Relaxed point defects in Mg2ZnO3 (P-3m1)

Each is one defect in a periodic cell, named by the atoms that it adds and removes. Nearby atoms may have rearranged, and its site needn't be the most stable one. Unless it was free, the lattice is the bulk crystal's, which may come from another functional.

One interstitial Ag atom (AgMg32O48Zn16, charge +1), loosely relaxed in r2SCAN:
97
Lattice="8.9737 5.181 0 1.4956 7.7714 -7.3067 1.4956 7.7714 7.3067" pbc="T T T"
Zn 1.545 7.782 -7.27
O 7.55 11.259 -5.951
O 2.934 8.552 -5.925
Mg 2.996 6.878 -4.811
Mg 7.484 9.491 -4.843
Mg 6.025 12.11 -4.787
Mg 9.012 12.091 -4.826
Mg 10.481 14.664 -4.811
Mg 4.494 9.478 -4.658
O 1.494 7.747 -3.61
O 4.493 7.748 -3.601
O 2.995 10.34 -3.579
O 6.012 10.339 -3.58
O 8.979 10.354 -3.648
O 7.499 12.945 -3.63
O 4.497 12.967 -3.587
O 8.985 15.515 -3.642
Mg 8.956 8.63 -2.56
Mg 5.99 13.807 -2.46
Mg 1.503 6.031 -2.435
Mg 4.486 6.029 -2.432
Mg 2.983 8.608 -2.396
Mg 5.998 8.612 -2.411
Mg 4.505 11.224 -2.405
Mg 7.495 11.213 -2.43
Mg 8.985 13.798 -2.427
Mg 10.496 16.376 -2.43
O 1.491 4.329 -1.302
O 4.515 4.312 -1.284
O 8.927 6.845 -1.333
O 5.977 6.892 -1.266
O 8.977 12.081 -1.262
O 7.491 14.648 -1.256
O 9.028 17.223 -1.323
O 2.99 6.873 -1.237
O 4.505 9.476 -1.23
O 7.529 9.452 -1.214
O 3.018 12.067 -1.249
O 6.008 12.076 -1.231
O 4.486 14.653 -1.235
O 10.468 14.658 -1.231
Zn 0.8 2.899 -0.169
Zn 8.065 18.344 -0.111
Zn 3.005 5.125 0.044
Zn 6.038 5.251 0.014
Zn 1.505 7.761 0.012
Zn 4.428 7.752 0.02
Zn 7.285 7.761 0.028
Zn 2.994 10.327 0.017
Zn 5.97 10.356 0.023
Zn 8.935 10.496 0.025
Zn 4.499 12.891 0.019
Zn 7.51 12.916 0.013
Zn 6.004 15.235 -0.019
Zn 8.976 15.528 0.024
Zn 10.645 18.119 0.018
Ag 2.91 2.086 0.195
O 4.522 6.03 1.242
O 10.471 16.422 1.242
O 1.484 6.034 1.259
O 7.495 6.069 1.263
O 2.978 8.615 1.263
O 5.967 8.634 1.273
O 4.488 11.211 1.262
O 7.483 11.224 1.27
O 3.021 13.8 1.288
O 5.994 13.77 1.309
O 8.972 13.791 1.265
O 7.536 16.352 1.329
O 8.931 8.662 1.391
O 3.011 3.621 1.534
Mg 2.997 6.87 2.436
Mg 3.003 12.075 2.449
Mg 10.461 14.664 2.421
Mg 1.486 4.335 2.525
Mg 5.986 6.89 2.457
Mg 4.477 9.475 2.451
Mg 7.47 9.5 2.462
Mg 5.99 12.07 2.452
Mg 8.988 12.083 2.456
Mg 7.491 14.659 2.478
O 4.488 7.697 3.574
O 2.95 10.362 3.584
O 6.025 10.366 3.597
O 10.458 12.924 3.648
O 8.993 10.361 3.674
O 4.498 12.932 3.668
O 7.493 12.942 3.659
O 8.973 15.528 3.654
Mg 2.959 8.578 4.777
Mg 6.025 8.581 4.791
Mg 4.497 11.191 4.81
Mg 7.512 11.219 4.786
Mg 8.961 13.789 4.849
Mg 1.508 6.033 4.88
O 4.491 9.376 5.587
O 8.966 12.054 6.081

One interstitial Ag atom (AgMg32O48Zn16, charge +3, atomic moments summing to 1.9 μB), loosely relaxed in r2SCAN:
97
Lattice="8.9737 5.181 0 1.4956 7.7714 -7.3067 1.4956 7.7714 7.3067" pbc="T T T"
O 3.011 8.679 -6.017
O 7.464 11.294 -5.933
Mg 3.025 6.953 -4.805
Mg 4.515 9.56 -4.811
Mg 7.529 9.565 -4.789
Mg 5.998 12.141 -4.832
Mg 9.003 12.143 -4.821
Mg 10.476 14.733 -4.845
O 4.533 7.815 -3.655
O 3.016 10.384 -3.669
O 3.047 5.226 -3.6
O 1.538 7.811 -3.647
O 7.524 7.818 -3.636
O 6.023 10.401 -3.635
O 9.019 10.409 -3.594
O 7.529 13.002 -3.641
Mg 3.037 8.657 -2.494
Mg 4.541 11.255 -2.477
Mg 6.047 13.845 -2.516
Mg 9.035 13.843 -2.463
Mg 10.498 16.437 -2.484
Mg 1.54 6.106 -2.39
Mg 4.538 6.096 -2.439
Mg 6.032 8.674 -2.44
Mg 8.998 8.662 -2.389
Mg 7.535 11.264 -2.435
O 3.044 12.111 -1.453
O 6.031 6.951 -1.267
O 4.556 9.525 -1.284
O 6.067 12.118 -1.288
O 9.032 12.132 -1.255
O 4.521 14.689 -1.269
O 7.533 14.697 -1.265
O 10.508 14.713 -1.259
O 8.97 17.272 -1.296
O 4.568 4.334 -1.224
O 1.552 4.354 -1.239
O 9.021 6.926 -1.234
O 3.05 6.965 -1.234
O 7.526 9.536 -1.241
Zn 9.874 18.521 -0.166
Zn 3.084 9.958 -0.089
Zn 4.941 13.108 -0.074
Zn 1.457 2.669 0.025
Zn 4.357 2.677 0.035
Zn 3 5.233 0.024
Zn 8.963 5.22 0.012
Zn 5.954 5.366 0.025
Zn 1.519 7.737 0.022
Zn 4.569 7.749 0.013
Zn 7.514 7.824 0.01
Zn 6.05 10.378 -0.011
Zn 9.005 10.385 0.018
Zn 7.657 12.957 0.007
Ag 6.042 15.622 0.013
Zn 9.067 15.585 0.013
Zn 2.834 12.243 0.358
O 4.453 11.329 1.236
O 2.993 3.489 1.274
O 1.513 6.079 1.269
O 4.507 6.087 1.28
O 7.497 6.076 1.256
O 3.021 8.643 1.325
O 5.987 8.689 1.259
O 8.983 8.672 1.27
O 7.479 11.29 1.253
O 3.038 13.887 1.321
O 6.054 13.877 1.34
O 9.022 13.878 1.264
O 7.547 16.495 1.284
O 10.485 16.451 1.337
Mg 7.502 9.538 2.43
Mg 9.009 12.131 2.449
Mg 1.51 4.354 2.453
Mg 3.018 6.937 2.462
Mg 6.016 6.955 2.462
Mg 4.512 9.529 2.472
Mg 6.019 12.127 2.47
Mg 7.548 14.726 2.493
Mg 10.504 14.709 2.484
Mg 3.036 12.132 2.718
O 3.032 5.226 3.639
O 5.993 10.415 3.636
O 8.977 10.407 3.626
O 7.512 12.999 3.65
O 1.529 7.806 3.668
O 4.522 7.811 3.673
O 7.503 7.807 3.655
O 3.033 10.398 3.7
Mg 1.511 6.07 4.811
Mg 3.008 8.676 4.848
Mg 6.023 8.672 4.822
Mg 7.484 11.283 4.751
Mg 4.54 11.282 4.892
Mg 9.015 13.863 4.861
O 4.519 9.552 6.018
O 9.019 12.146 6.004

One interstitial Ag atom (AgMg32O48Zn16, charge -1), loosely relaxed in r2SCAN:
97
Lattice="8.9737 5.181 0 1.4956 7.7714 -7.3067 1.4956 7.7714 7.3067" pbc="T T T"
Zn 1.571 7.814 -7.272
Ag 4.491 9.507 -6.857
O 7.556 11.272 -5.994
O 2.787 8.518 -5.831
Mg 2.986 6.876 -4.816
Mg 7.507 9.51 -4.84
Mg 6.008 12.11 -4.84
Mg 9.006 12.109 -4.849
Mg 10.437 14.691 -4.816
Mg 4.476 9.495 -4.537
O 2.989 5.181 -3.655
O 8.963 10.374 -3.656
O 7.483 12.938 -3.654
O 4.48 7.75 -3.565
O 7.486 7.759 -3.607
O 2.967 10.368 -3.564
O 5.998 10.371 -3.568
O 10.437 12.934 -3.578
O 4.478 12.967 -3.608
Mg 8.955 8.642 -2.516
Mg 5.978 13.796 -2.516
Mg 1.484 6.053 -2.439
Mg 4.482 6.058 -2.43
Mg 2.956 8.615 -2.376
Mg 6.009 8.625 -2.393
Mg 7.483 11.228 -2.43
Mg 4.49 11.254 -2.393
Mg 8.975 13.801 -2.439
Mg 10.478 16.396 -2.429
O 1.454 4.38 -1.335
O 4.531 4.383 -1.343
O 5.977 6.92 -1.259
O 8.897 6.899 -1.317
O 2.997 12.077 -1.259
O 8.964 12.082 -1.265
O 4.442 14.614 -1.318
O 7.513 14.61 -1.335
O 9.052 17.276 -1.341
O 2.976 6.891 -1.234
O 4.482 9.495 -1.237
O 7.492 9.501 -1.236
O 5.992 12.096 -1.238
O 10.445 14.674 -1.234
Zn 1.071 2.833 -0.148
Zn 5.983 15.054 -0.148
Zn 2.999 5.113 0.023
Zn 6.036 5.262 0.006
Zn 1.495 7.77 0.017
Zn 4.456 7.763 0.022
Zn 7.391 7.776 0.02
Zn 2.965 10.336 0.021
Zn 5.973 10.357 0.018
Zn 8.957 10.44 0.013
Zn 4.447 12.875 0.018
Zn 7.533 12.897 0.011
Zn 8.922 15.582 0.025
Zn 10.566 18.142 0.007
O 4.514 6.063 1.237
O 10.498 16.423 1.237
O 1.463 6.072 1.263
O 7.45 6.076 1.28
O 2.981 8.63 1.262
O 5.968 8.648 1.26
O 8.901 8.681 1.321
O 4.489 11.207 1.259
O 7.486 11.231 1.257
O 5.985 13.731 1.32
O 3.004 13.779 1.281
O 8.98 13.776 1.262
O 2.988 3.699 1.449
O 7.686 16.283 1.446
Mg 2.988 6.885 2.421
Mg 5.971 6.908 2.437
Mg 7.461 9.516 2.441
Mg 2.985 12.08 2.437
Mg 5.989 12.066 2.441
Mg 8.986 12.098 2.444
Mg 10.447 14.69 2.421
Mg 1.478 4.344 2.481
Mg 4.474 9.492 2.466
Mg 7.493 14.653 2.481
O 4.482 7.701 3.56
O 2.927 10.393 3.561
O 6.043 10.397 3.569
O 8.989 10.373 3.647
O 10.462 12.949 3.637
O 7.495 12.961 3.647
O 7.476 7.77 3.653
Mg 2.971 8.622 4.803
Mg 5.998 8.625 4.815
Mg 4.486 11.244 4.814
Mg 7.51 11.244 4.788
Mg 1.486 6.044 4.857
Mg 8.969 13.809 4.857
O 4.483 9.495 5.54
O 8.979 12.092 6.056
Zn 6.413 10.613 7.152

One interstitial Ag atom (AgMg32O48Zn16, atomic moments summing to 0.8 μB), loosely relaxed in r2SCAN:
97
Lattice="8.9737 5.181 0 1.4956 7.7714 -7.3067 1.4956 7.7714 7.3067" pbc="T T T"
Zn 1.551 7.802 -7.27
Ag 4.501 9.515 -6.952
O 7.549 11.268 -5.98
O 2.834 8.544 -5.863
Mg 2.986 6.885 -4.813
Mg 7.5 9.505 -4.837
Mg 6 12.106 -4.836
Mg 9.003 12.106 -4.841
Mg 10.446 14.686 -4.813
Mg 4.479 9.496 -4.582
O 2.988 5.182 -3.65
O 8.966 10.37 -3.653
O 7.482 12.942 -3.651
O 4.482 7.757 -3.578
O 7.485 7.761 -3.617
O 2.974 10.366 -3.577
O 5.995 10.37 -3.579
O 10.446 12.939 -3.594
O 4.48 12.964 -3.617
O 8.972 15.539 -3.65
Mg 8.956 8.642 -2.516
Mg 5.979 13.797 -2.515
Mg 1.486 6.051 -2.439
Mg 4.482 6.056 -2.432
Mg 2.962 8.619 -2.383
Mg 6.003 8.628 -2.399
Mg 4.489 11.247 -2.399
Mg 7.482 11.227 -2.432
Mg 8.976 13.804 -2.438
Mg 10.476 16.397 -2.431
O 1.468 4.366 -1.316
O 4.515 4.369 -1.324
O 5.977 6.918 -1.26
O 8.913 6.893 -1.302
O 2.995 12.079 -1.26
O 8.967 12.085 -1.266
O 4.444 14.632 -1.303
O 7.506 14.63 -1.315
O 9.031 17.27 -1.322
O 2.978 6.891 -1.237
O 4.484 9.497 -1.237
O 7.496 9.497 -1.233
O 5.99 12.103 -1.234
O 10.447 14.676 -1.236
Zn 1.042 2.846 -0.132
Zn 5.978 15.021 -0.13
Zn 2.999 5.139 0.026
Zn 6.039 5.276 0.009
Zn 1.497 7.772 0.014
Zn 4.452 7.767 0.019
Zn 7.377 7.78 0.021
Zn 2.967 10.332 0.018
Zn 5.971 10.355 0.017
Zn 8.948 10.45 0.013
Zn 4.444 12.859 0.019
Zn 7.537 12.889 0.012
Zn 8.941 15.571 0.027
Zn 10.58 18.139 0.012
O 4.513 6.053 1.238
O 10.488 16.427 1.238
O 1.47 6.061 1.26
O 7.466 6.072 1.277
O 2.979 8.629 1.262
O 5.969 8.643 1.262
O 8.912 8.674 1.328
O 4.486 11.208 1.261
O 7.483 11.229 1.262
O 5.984 13.742 1.329
O 3.01 13.793 1.278
O 8.974 13.786 1.259
O 2.988 3.653 1.425
O 7.644 16.305 1.424
Mg 2.987 6.889 2.423
Mg 5.974 6.907 2.441
Mg 7.463 9.512 2.446
Mg 2.986 12.083 2.441
Mg 5.986 12.068 2.446
Mg 8.986 12.097 2.448
Mg 10.45 14.686 2.423
Mg 1.483 4.341 2.484
Mg 4.473 9.491 2.458
Mg 7.492 14.658 2.484
O 4.481 7.709 3.57
O 2.934 10.387 3.571
O 6.031 10.39 3.579
O 10.46 12.947 3.644
O 8.986 10.371 3.652
O 7.492 12.959 3.653
Mg 2.965 8.619 4.796
Mg 5.999 8.623 4.809
Mg 4.485 11.247 4.808
Mg 7.507 11.242 4.786
Mg 1.486 6.043 4.858
Mg 8.969 13.81 4.859
O 4.477 9.494 5.561
O 8.969 12.087 6.066
Zn 6.45 10.634 7.171

One interstitial Ag atom (AgMg32O48Zn16, charge +2, atomic moments summing to 0.9 μB), loosely relaxed in r2SCAN:
97
Lattice="8.9737 5.181 0 1.4956 7.7714 -7.3067 1.4956 7.7714 7.3067" pbc="T T T"
O 3.023 8.675 -6.015
O 7.491 11.322 -5.959
Mg 10.487 14.723 -4.859
Mg 3.048 6.944 -4.804
Mg 4.547 9.552 -4.824
Mg 7.541 9.58 -4.784
Mg 6 12.133 -4.848
Mg 9.007 12.153 -4.828
O 3.014 10.375 -3.678
O 3.03 5.228 -3.584
O 1.534 7.81 -3.646
O 4.536 7.819 -3.638
O 7.537 7.82 -3.624
O 6.02 10.417 -3.615
O 9.006 10.418 -3.598
O 7.516 13.007 -3.644
Mg 3.027 8.66 -2.495
Mg 4.517 11.259 -2.472
Mg 6.014 13.86 -2.547
Mg 9.008 13.85 -2.464
Mg 10.463 16.42 -2.494
Mg 1.528 6.108 -2.392
Mg 4.536 6.09 -2.427
Mg 6.024 8.68 -2.428
Mg 8.988 8.66 -2.385
Mg 7.515 11.272 -2.427
O 2.977 12.075 -1.469
O 4.416 14.662 -1.358
O 6.025 6.951 -1.257
O 4.519 9.531 -1.262
O 6.032 12.124 -1.285
O 9.009 12.138 -1.259
O 7.499 14.694 -1.267
O 10.459 14.7 -1.273
O 8.942 17.276 -1.294
O 1.52 4.374 -1.238
O 4.539 4.352 -1.225
O 9.004 6.923 -1.235
O 3.032 6.972 -1.235
O 7.502 9.542 -1.236
Zn 2.991 9.963 -0.091
Zn 5.089 13.325 -0.118
Zn 10.006 18.355 -0.085
Zn 4.384 2.641 0.016
Zn 1.483 2.652 -0.002
Zn 3.013 5.216 0.018
Zn 8.974 5.2 -0.01
Zn 5.976 5.299 0.021
Zn 1.508 7.72 0.019
Zn 4.567 7.749 0.013
Zn 7.509 7.812 0.013
Zn 6.01 10.406 0.01
Zn 8.993 10.37 0.02
Zn 7.666 12.964 0.031
Zn 9.022 15.602 0.03
Ag 6.058 15.673 0.018
Zn 3.118 12.258 0.342
O 7.505 11.282 1.249
O 3.007 3.478 1.265
O 1.511 6.074 1.266
O 4.508 6.088 1.273
O 7.514 6.078 1.259
O 3.011 8.639 1.317
O 5.994 8.683 1.258
O 8.991 8.662 1.265
O 4.505 11.276 1.296
O 3.059 13.89 1.335
O 9.036 13.888 1.265
O 10.568 16.511 1.257
O 6.083 13.813 1.423
O 7.661 16.534 1.358
Mg 1.513 4.342 2.442
Mg 6.014 6.954 2.444
Mg 7.499 9.54 2.429
Mg 3.005 6.934 2.455
Mg 4.507 9.533 2.466
Mg 6.027 12.116 2.482
Mg 9.002 12.129 2.462
Mg 7.552 14.743 2.495
Mg 10.505 14.72 2.483
Mg 3.022 12.136 2.71
O 3.021 5.212 3.617
O 7.489 7.805 3.646
O 6.003 10.415 3.634
O 8.972 10.398 3.628
O 1.508 7.807 3.654
O 4.512 7.815 3.654
O 3.007 10.404 3.683
O 7.522 12.992 3.679
Mg 1.486 6.058 4.813
Mg 5.989 8.689 4.825
Mg 7.479 11.274 4.803
Mg 3.001 8.673 4.855
Mg 4.527 11.295 4.887
Mg 9.007 13.848 4.872
O 4.494 9.632 5.959
O 8.972 12.105 6.051

One interstitial Al atom (AlMg32O48Zn16, charge +3), loosely relaxed in r2SCAN:
97
Lattice="8.9737 5.181 0 1.4956 7.7714 -7.3067 1.4956 7.7714 7.3067" pbc="T T T"
O 3.095 8.606 -6.141
O 7.449 11.252 -6.022
Mg 4.483 9.534 -4.853
Mg 10.474 14.716 -4.851
Mg 2.989 6.946 -4.825
Mg 7.475 9.536 -4.832
Mg 5.965 12.12 -4.845
Mg 8.955 12.123 -4.831
O 1.519 7.812 -3.659
O 7.478 7.813 -3.652
O 2.977 10.377 -3.662
O 5.973 10.366 -3.678
O 3.005 5.214 -3.613
O 4.489 7.798 -3.647
O 8.973 10.39 -3.631
O 7.489 12.999 -3.643
O 8.968 15.567 -3.621
Mg 5.98 8.644 -2.484
Mg 4.468 11.238 -2.48
Mg 7.481 11.243 -2.467
Mg 5.977 13.841 -2.464
Mg 9.023 13.846 -2.527
Mg 1.509 6.062 -2.437
Mg 4.492 6.093 -2.396
Mg 2.992 8.658 -2.446
Mg 8.974 8.668 -2.434
Mg 10.456 16.424 -2.449
O 5.967 12.09 -1.439
O 3 6.929 -1.254
O 8.981 6.943 -1.255
O 4.457 9.513 -1.261
O 7.487 9.521 -1.252
O 2.957 12.097 -1.301
O 8.996 12.11 -1.3
O 1.497 4.335 -1.237
O 4.487 4.331 -1.236
O 5.995 6.946 -1.227
O 10.427 14.686 -1.226
O 4.604 14.783 -1.15
O 8.967 17.3 -1.244
O 7.352 14.787 -1.15
Zn 5.966 9.983 -0.078
Zn 3.948 13.243 -0.132
Zn 8.018 13.253 -0.12
Zn 1.476 2.657 0.022
Zn 4.453 2.655 0.03
Zn 2.976 5.197 0.026
Zn 5.955 5.217 0.027
Zn 8.907 5.324 0.026
Zn 4.471 7.72 0.023
Zn 1.656 7.797 0.022
Zn 7.513 7.752 0.016
Zn 3.003 10.397 0.014
Zn 8.979 10.397 0.007
Al 5.979 15.598 0.016
Zn 9.055 15.685 0.029
Zn 10.327 18.186 0.038
Zn 5.987 12.291 0.386
O 5.988 14.037 1.194
O 7.373 16.374 1.158
O 2.97 3.486 1.27
O 1.467 6.108 1.254
O 4.474 6.069 1.278
O 7.48 6.077 1.285
O 5.986 8.635 1.325
O 3.027 8.693 1.28
O 8.955 8.67 1.269
O 4.536 11.303 1.3
O 7.435 11.311 1.298
O 2.948 13.879 1.349
O 10.494 16.472 1.276
O 9.028 13.9 1.352
Mg 1.485 4.353 2.441
Mg 2.995 6.942 2.468
Mg 5.974 6.929 2.47
Mg 4.493 9.51 2.491
Mg 7.474 9.513 2.482
Mg 2.992 12.133 2.497
Mg 8.975 12.141 2.471
Mg 7.486 14.722 2.481
Mg 10.499 14.729 2.485
Mg 5.985 12.059 2.751
O 8.948 10.396 3.645
O 2.962 5.226 3.654
O 1.504 7.806 3.682
O 4.484 7.795 3.683
O 3.013 10.39 3.686
O 5.97 10.361 3.737
O 7.478 12.99 3.701
Mg 1.448 6.078 4.771
Mg 2.987 8.661 4.871
Mg 5.982 8.657 4.881
Mg 4.463 11.225 4.938
Mg 7.499 11.243 4.921
Mg 8.98 13.856 4.875
O 9.021 12.1 6.084
O 4.479 9.391 6.167

One interstitial Al atom (AlMg32O48Zn16, charge +1), loosely relaxed in r2SCAN:
97
Lattice="8.9737 5.181 0 1.4956 7.7714 -7.3067 1.4956 7.7714 7.3067" pbc="T T T"
O 7.544 11.276 -6.017
O 3.031 8.884 -5.912
Mg 3.035 6.907 -4.87
Mg 6.002 12.09 -4.876
Mg 9.015 12.108 -4.873
Mg 7.506 9.534 -4.827
Mg 10.465 14.724 -4.824
Mg 4.494 9.611 -4.58
O 1.526 7.776 -3.664
O 8.987 10.369 -3.657
O 7.498 12.93 -3.702
O 8.983 15.546 -3.652
O 2.982 5.181 -3.628
O 4.495 7.794 -3.627
O 7.471 7.784 -3.649
O 2.98 10.409 -3.569
O 6.003 10.411 -3.569
Mg 5.984 13.751 -2.592
Mg 1.512 6.052 -2.455
Mg 8.967 8.641 -2.469
Mg 9.021 13.775 -2.491
Mg 4.501 6.07 -2.445
Mg 2.987 8.635 -2.405
Mg 6.008 8.64 -2.403
Mg 7.497 11.232 -2.438
Mg 4.481 11.257 -2.381
Mg 10.445 16.395 -2.415
O 4.358 14.522 -1.435
O 7.59 14.527 -1.417
O 1.478 4.372 -1.276
O 4.506 4.393 -1.279
O 3 6.921 -1.253
O 6 6.931 -1.254
O 9.002 12.059 -1.274
O 8.99 6.9 -1.243
O 4.495 9.503 -1.236
O 7.497 9.497 -1.239
O 2.95 12.054 -1.242
O 5.983 12.112 -1.225
O 10.465 14.661 -1.248
O 8.944 17.262 -1.233
Zn 5.954 14.631 -0.257
Zn 1.261 2.838 -0.031
Zn 4.727 2.869 -0.038
Zn 3 5.221 -0.001
Zn 6.057 5.271 0.001
Zn 1.505 7.772 0
Zn 4.477 7.781 0.017
Zn 7.446 7.78 0.021
Zn 2.939 10.307 0.023
Zn 5.972 10.337 0.028
Zn 8.954 10.403 0.009
Zn 4.372 12.774 0.044
Zn 7.584 12.815 0.021
Zn 3.069 15.513 -0.039
Zn 8.902 15.513 -0.029
Zn 10.502 18.128 0.015
Al 5.993 16.688 0.364
O 3.005 3.396 1.222
O 8.94 13.841 1.25
O 1.487 6.044 1.259
O 4.496 6.045 1.257
O 7.534 6.069 1.256
O 2.969 8.619 1.277
O 5.972 8.626 1.282
O 8.938 8.687 1.307
O 4.451 11.163 1.293
O 7.484 11.187 1.286
O 3.037 13.841 1.255
O 10.444 16.415 1.262
O 5.982 13.59 1.408
O 7.458 16.64 1.392
Mg 2.971 6.908 2.44
Mg 6 6.911 2.447
Mg 7.448 14.678 2.442
Mg 1.484 4.328 2.458
Mg 4.465 9.474 2.471
Mg 7.461 9.492 2.477
Mg 5.976 12.011 2.507
Mg 2.991 12.08 2.47
Mg 8.959 12.099 2.461
Mg 10.451 14.685 2.451
O 2.987 5.143 3.596
O 10.443 12.956 3.634
O 4.48 7.767 3.666
O 5.973 10.344 3.686
O 2.981 10.355 3.673
O 8.953 10.36 3.666
O 7.491 12.95 3.681
Mg 1.43 6.007 4.816
Mg 2.986 8.602 4.878
Mg 5.97 8.602 4.893
Mg 7.483 11.24 4.853
Mg 4.48 11.279 4.86
Mg 8.976 13.815 4.86
O 4.489 9.706 6.081
O 8.955 12.08 6.064

One interstitial Al atom (AlMg32O48Zn16, charge +2, atomic moments summing to 0.8 μB), loosely relaxed in r2SCAN:
97
Lattice="8.9737 5.181 0 1.4956 7.7714 -7.3067 1.4956 7.7714 7.3067" pbc="T T T"
O 3.088 8.622 -6.14
O 7.452 11.256 -6.026
Mg 4.48 9.535 -4.856
Mg 10.476 14.714 -4.854
Mg 2.988 6.949 -4.83
Mg 7.476 9.536 -4.838
Mg 5.964 12.121 -4.843
Mg 8.957 12.125 -4.833
O 1.522 7.816 -3.663
O 7.476 7.812 -3.653
O 2.976 10.379 -3.667
O 5.975 10.358 -3.695
O 7.497 13.005 -3.658
O 3.003 5.215 -3.607
O 4.488 7.802 -3.643
O 8.976 10.388 -3.634
O 8.97 15.566 -3.621
Mg 5.977 8.647 -2.487
Mg 4.466 11.24 -2.482
Mg 7.489 11.243 -2.469
Mg 5.978 13.838 -2.455
Mg 9.022 13.846 -2.52
Mg 1.512 6.064 -2.438
Mg 4.489 6.097 -2.398
Mg 2.991 8.66 -2.446
Mg 8.973 8.667 -2.432
Mg 10.457 16.428 -2.45
O 5.974 12.077 -1.499
O 3.001 6.929 -1.253
O 8.972 6.942 -1.255
O 4.454 9.502 -1.272
O 7.492 9.506 -1.266
O 2.942 12.106 -1.311
O 9.02 12.115 -1.312
O 1.495 4.336 -1.237
O 4.485 4.334 -1.239
O 5.992 6.943 -1.231
O 10.436 14.695 -1.234
O 4.596 14.811 -1.163
O 7.361 14.811 -1.164
O 8.969 17.303 -1.241
Zn 5.967 9.988 -0.078
Zn 3.993 13.224 -0.119
Zn 7.984 13.236 -0.115
Zn 1.472 2.658 0.021
Zn 4.457 2.656 0.03
Zn 2.973 5.2 0.025
Zn 5.957 5.218 0.024
Zn 8.914 5.308 0.022
Zn 4.467 7.726 0.023
Zn 1.64 7.804 0.02
Zn 7.509 7.755 0.016
Zn 3.025 10.414 0.024
Zn 8.96 10.408 0.015
Al 5.981 15.594 0.019
Zn 9.054 15.674 0.028
Zn 10.35 18.185 0.033
Zn 5.99 12.262 0.387
O 5.985 14.083 1.221
O 7.377 16.392 1.162
O 2.97 3.491 1.271
O 1.476 6.103 1.256
O 4.476 6.066 1.276
O 7.482 6.078 1.281
O 5.984 8.618 1.325
O 3.022 8.684 1.283
O 8.958 8.659 1.272
O 7.453 11.261 1.347
O 2.935 13.889 1.343
O 9.041 13.902 1.348
O 10.485 16.471 1.282
O 4.511 11.262 1.358
Mg 1.481 4.356 2.442
Mg 2.994 6.942 2.467
Mg 5.974 6.929 2.469
Mg 4.491 9.504 2.498
Mg 7.474 9.507 2.486
Mg 2.992 12.134 2.493
Mg 8.973 12.136 2.467
Mg 7.487 14.722 2.474
Mg 10.499 14.729 2.484
Mg 5.983 12.054 2.745
O 2.957 5.233 3.642
O 1.501 7.804 3.684
O 4.481 7.793 3.684
O 3.003 10.389 3.697
O 8.952 10.395 3.653
O 7.475 12.99 3.706
O 5.967 10.36 3.751
Mg 1.453 6.076 4.783
Mg 2.984 8.668 4.873
Mg 5.981 8.661 4.884
Mg 4.46 11.225 4.939
Mg 7.501 11.241 4.921
Mg 8.976 13.857 4.872
O 9.013 12.111 6.077
O 4.476 9.403 6.17

One interstitial F atom (FMg32O48Zn16, atomic moments summing to 0.9 μB), loosely relaxed in r2SCAN:
97
Lattice="8.9737 5.181 0 1.4956 7.7714 -7.3067 1.4956 7.7714 7.3067" pbc="T T T"
O 2.981 8.625 -7.075
O 7.483 11.227 -6.031
F 3 8.64 -5.152
Mg 7.485 9.501 -4.848
Mg 5.989 12.091 -4.848
Mg 8.976 12.089 -4.812
Mg 2.993 6.802 -4.735
Mg 4.589 9.555 -4.729
Mg 10.38 14.734 -4.732
O 7.464 7.788 -3.67
O 4.495 12.93 -3.669
O 2.996 5.16 -3.615
O 6.009 10.376 -3.608
O 8.972 10.355 -3.635
O 7.473 12.953 -3.634
O 8.958 15.555 -3.614
O 4.552 7.736 -3.531
O 2.997 10.436 -3.529
O 10.408 12.915 -3.535
Mg 8.961 8.637 -2.469
Mg 5.98 13.803 -2.468
Mg 1.481 6.043 -2.396
Mg 4.505 6.041 -2.391
Mg 2.995 8.636 -2.41
Mg 6.002 8.62 -2.386
Mg 4.487 11.249 -2.385
Mg 7.479 11.225 -2.42
Mg 8.968 13.801 -2.395
Mg 10.477 16.421 -2.391
O 8.882 6.959 -1.379
O 4.488 14.575 -1.378
O 1.496 4.333 -1.261
O 7.495 14.668 -1.26
O 4.488 4.325 -1.24
O 2.99 6.902 -1.219
O 5.986 6.888 -1.208
O 4.494 9.501 -1.222
O 7.485 9.51 -1.235
O 2.977 12.102 -1.209
O 5.998 12.087 -1.235
O 8.961 12.079 -1.218
O 10.464 14.678 -1.219
O 8.982 17.265 -1.241
Zn 1.496 2.75 -0.059
Zn 6.127 15.46 -0.058
Zn 3.01 5.199 0.028
Zn 5.959 5.177 0.028
Zn 7.516 7.745 -0.005
Zn 1.501 7.773 0.028
Zn 4.497 7.779 0.028
Zn 3.004 10.366 0.025
Zn 5.98 10.359 0.021
Zn 8.958 10.371 0.024
Zn 7.482 12.928 0.025
Zn 4.483 12.998 -0.006
Zn 9 15.547 0.027
Zn 10.451 18.115 0.024
O 2.985 3.421 1.291
O 1.497 6.026 1.274
O 4.491 6.037 1.284
O 7.509 6.043 1.313
O 2.994 8.635 1.276
O 6.003 8.632 1.276
O 8.99 8.608 1.301
O 4.494 11.242 1.274
O 7.488 11.228 1.279
O 3.005 13.841 1.311
O 5.969 13.84 1.3
O 8.959 13.823 1.274
O 7.45 16.415 1.291
O 10.466 16.414 1.281
Mg 1.502 4.304 2.484
Mg 2.992 6.909 2.465
Mg 5.974 6.911 2.455
Mg 4.49 9.499 2.459
Mg 7.483 9.512 2.455
Mg 2.99 12.079 2.454
Mg 5.997 12.083 2.453
Mg 8.976 12.088 2.458
Mg 7.47 14.69 2.483
Mg 10.472 14.679 2.462
O 4.498 7.767 3.639
O 2.995 10.373 3.639
O 6.011 10.377 3.63
O 10.457 12.946 3.633
O 8.972 10.365 3.671
O 7.481 12.947 3.669
Mg 1.498 6.033 4.84
Mg 5.992 8.647 4.839
Mg 4.504 11.227 4.838
Mg 8.963 13.823 4.839
Mg 2.99 8.633 4.89
Mg 7.471 11.221 4.871
O 4.575 9.55 5.923
O 8.95 12.076 6.039
Zn 5.942 10.337 7.285
Zn 10.312 12.862 7.254
